Relaxed structures from a DFT study of TiCl4 adsorbed on Ge(111), with one H on each top Ge atom

They can include metastable forms and reference structures, such as a clean host or a free molecule. Learned potentials proposed many of the starting structures, and made any amorphous part.

A slab (Cl4Ge54H18Ti), relaxed in r2SCAN+rVV10 with the first 27 atoms held:
77
Lattice="11.9997 0 0 -5.9999 10.3921 0 0 0 31" pbc="T T F"
H 0 0 5
H 4 0 5
H 8 0 5
H -2 3.464 5
H 2 3.464 5
H 6 3.464 5
H -4 6.928 5
H 0 6.928 5
H 4 6.928 5
Ge 0 0 6.541
Ge 4 0 6.541
Ge 8 0 6.541
Ge -2 3.464 6.541
Ge 2 3.464 6.541
Ge 6 3.464 6.541
Ge -4 6.928 6.541
Ge 0 6.928 6.541
Ge 4 6.928 6.541
Ge 0 2.309 7.358
Ge 4 2.309 7.358
Ge 8 2.309 7.358
Ge -2 5.773 7.358
Ge 2 5.773 7.358
Ge 6 5.773 7.358
Ge -4 9.237 7.358
Ge 0 9.237 7.358
Ge 4 9.237 7.358
Ge 0.002 2.307 9.793
Ge 4.002 2.307 9.794
Ge 8.002 2.308 9.794
Ge -1.997 5.772 9.796
Ge 2.001 5.772 9.796
Ge 6.002 5.772 9.794
Ge -3.999 9.236 9.793
Ge 0.002 9.235 9.796
Ge 4.003 9.236 9.793
Ge 2.003 1.152 10.61
Ge 6.004 1.152 10.609
Ge 10.004 1.152 10.61
Ge 0.004 4.613 10.613
Ge 4.004 4.616 10.609
Ge 8.004 4.616 10.609
Ge -1.999 8.082 10.613
Ge 2.006 8.081 10.613
Ge 6.004 8.08 10.61
Ge 2.005 1.151 13.049
Ge 6.005 1.152 13.048
Ge 10.005 1.151 13.049
Ge 4.007 4.615 13.048
Ge 8.005 4.615 13.047
Ge 6.005 8.08 13.049
Ge 0.006 4.605 13.055
Ge -2.003 8.084 13.055
Ge 2.014 8.084 13.055
Ge 4.007 0.002 13.836
Ge 8.006 0.001 13.836
Ge 2.012 3.457 13.836
Ge 6.007 3.46 13.832
Ge 10.001 3.457 13.836
Ge 0.006 6.924 13.796
Ge 4.011 6.92 13.836
Ge 8.002 6.921 13.836
Ge -5.993 10.388 13.834
H 0.008 6.923 15.338
H 4.01 0.014 15.377
H 8.008 0.013 15.377
H 2.026 3.449 15.377
H 9.992 3.449 15.377
H 6.01 3.458 15.374
H 4.026 6.912 15.377
H 7.993 6.912 15.376
H -5.99 10.386 15.376
Cl 0.004 4.838 17.438
Cl -1.795 7.966 17.443
Cl 1.814 7.962 17.443
Ti 0.008 6.921 18.081
Cl 0.007 6.917 20.252

A slab (Cl4Ge54H18Ti), relaxed in r2SCAN+rVV10 with the first 27 atoms held:
77
Lattice="11.9997 0 0 -5.9999 10.3921 0 0 0 31" pbc="T T F"
H 0 0 5
H 4 0 5
H 8 0 5
H -2 3.464 5
H 2 3.464 5
H 6 3.464 5
H -4 6.928 5
H 0 6.928 5
H 4 6.928 5
Ge 0 0 6.541
Ge 4 0 6.541
Ge 8 0 6.541
Ge -2 3.464 6.541
Ge 2 3.464 6.541
Ge 6 3.464 6.541
Ge -4 6.928 6.541
Ge 0 6.928 6.541
Ge 4 6.928 6.541
Ge 0 2.309 7.358
Ge 4 2.309 7.358
Ge 8 2.309 7.358
Ge -2 5.773 7.358
Ge 2 5.773 7.358
Ge 6 5.773 7.358
Ge -4 9.237 7.358
Ge 0 9.237 7.358
Ge 4 9.237 7.358
Ge 0.002 2.308 9.795
Ge 4.002 2.309 9.794
Ge 8.003 2.309 9.795
Ge -1.998 5.771 9.795
Ge 2.003 5.771 9.794
Ge 6.002 5.772 9.797
Ge -3.999 9.236 9.795
Ge 0.002 9.236 9.789
Ge 4.003 9.236 9.795
Ge 2.004 1.152 10.612
Ge 6.004 1.151 10.604
Ge 10.003 1.152 10.612
Ge 0.004 4.616 10.612
Ge 4.004 4.616 10.617
Ge 8.004 4.616 10.618
Ge -1.995 8.081 10.604
Ge 2.002 8.081 10.604
Ge 6.004 8.08 10.617
Ge 6.005 1.148 13.041
Ge -1.991 8.082 13.04
Ge 2.002 8.082 13.041
Ge 2.005 1.151 13.052
Ge 10.005 1.151 13.052
Ge 0.005 4.615 13.052
Ge 4.005 4.615 13.059
Ge 8.006 4.615 13.061
Ge 6.005 8.08 13.06
Ge -1.991 3.459 13.838
Ge 2.005 3.459 13.838
Ge 6.006 3.452 13.829
Ge -3.985 6.929 13.829
Ge 0.006 6.926 13.83
Ge 3.998 6.928 13.829
Ge -5.993 10.391 13.838
Ge -1.992 10.387 13.829
Ge 2.005 10.388 13.83
H 0.009 0.007 15.38
H 6.006 3.415 15.368
H -1.98 3.453 15.38
H 2 3.454 15.38
H -3.951 6.948 15.367
H 0.008 6.93 15.372
H 3.969 6.944 15.367
H -1.986 10.383 15.372
H 2.003 10.384 15.372
Cl 4.235 4.758 17.54
Cl 7.778 4.761 17.511
Cl 6.005 7.829 17.509
Ti 6.012 5.787 18.255
Cl 6.032 5.801 20.426

A slab (Cl4Ge54H18Ti), relaxed in r2SCAN+rVV10 with the first 27 atoms held:
77
Lattice="11.9997 0 0 -5.9999 10.3921 0 0 0 31" pbc="T T F"
H 0 0 5
H 4 0 5
H 8 0 5
H -2 3.464 5
H 2 3.464 5
H 6 3.464 5
H -4 6.928 5
H 0 6.928 5
H 4 6.928 5
Ge 0 0 6.541
Ge 4 0 6.541
Ge 8 0 6.541
Ge -2 3.464 6.541
Ge 2 3.464 6.541
Ge 6 3.464 6.541
Ge -4 6.928 6.541
Ge 0 6.928 6.541
Ge 4 6.928 6.541
Ge 0 2.309 7.358
Ge 4 2.309 7.358
Ge 8 2.309 7.358
Ge -2 5.773 7.358
Ge 2 5.773 7.358
Ge 6 5.773 7.358
Ge -4 9.237 7.358
Ge 0 9.237 7.358
Ge 4 9.237 7.358
Ge 0.002 2.308 9.792
Ge 4.002 2.308 9.794
Ge 8.003 2.308 9.792
Ge -1.998 5.775 9.796
Ge 2.002 5.772 9.794
Ge 6.002 5.772 9.794
Ge -3.996 9.235 9.796
Ge 0 9.235 9.796
Ge 4.002 9.237 9.792
Ge 2.002 1.153 10.608
Ge 6.005 1.153 10.607
Ge 10.003 1.152 10.609
Ge 0.003 4.615 10.608
Ge 4.004 4.616 10.613
Ge 8.004 4.615 10.608
Ge -1.996 8.081 10.629
Ge 2.004 8.082 10.608
Ge 6.003 8.082 10.608
Ge 2.003 1.153 13.046
Ge 6.008 1.153 13.045
Ge 10.005 1.152 13.048
Ge 0.005 4.613 13.047
Ge 8.005 4.613 13.046
Ge 2.007 8.081 13.047
Ge 6.003 8.081 13.046
Ge 4.005 4.615 13.053
Ge -1.995 8.08 13.078
Ge 4.006 0.009 13.83
Ge -1.994 3.46 13.832
Ge 2.006 3.459 13.833
Ge 6.008 3.459 13.832
Ge 0.017 6.918 13.832
Ge 4.007 6.925 13.833
Ge 7.996 6.918 13.831
Ge -5.994 10.389 13.832
Ge 2.007 10.389 13.832
H 4.01 0.056 15.368
H -1.992 3.454 15.374
H 2.004 3.456 15.375
H 6.014 3.455 15.374
H 0.059 6.894 15.371
H 4.009 6.928 15.375
H 7.958 6.891 15.369
H -5.997 10.391 15.374
H 2.014 10.391 15.374
Cl -2.001 6.047 17.506
Cl -3.772 9.114 17.47
Cl -0.23 9.115 17.493
Ti -2.006 8.098 18.228
Cl -2.023 8.117 20.399
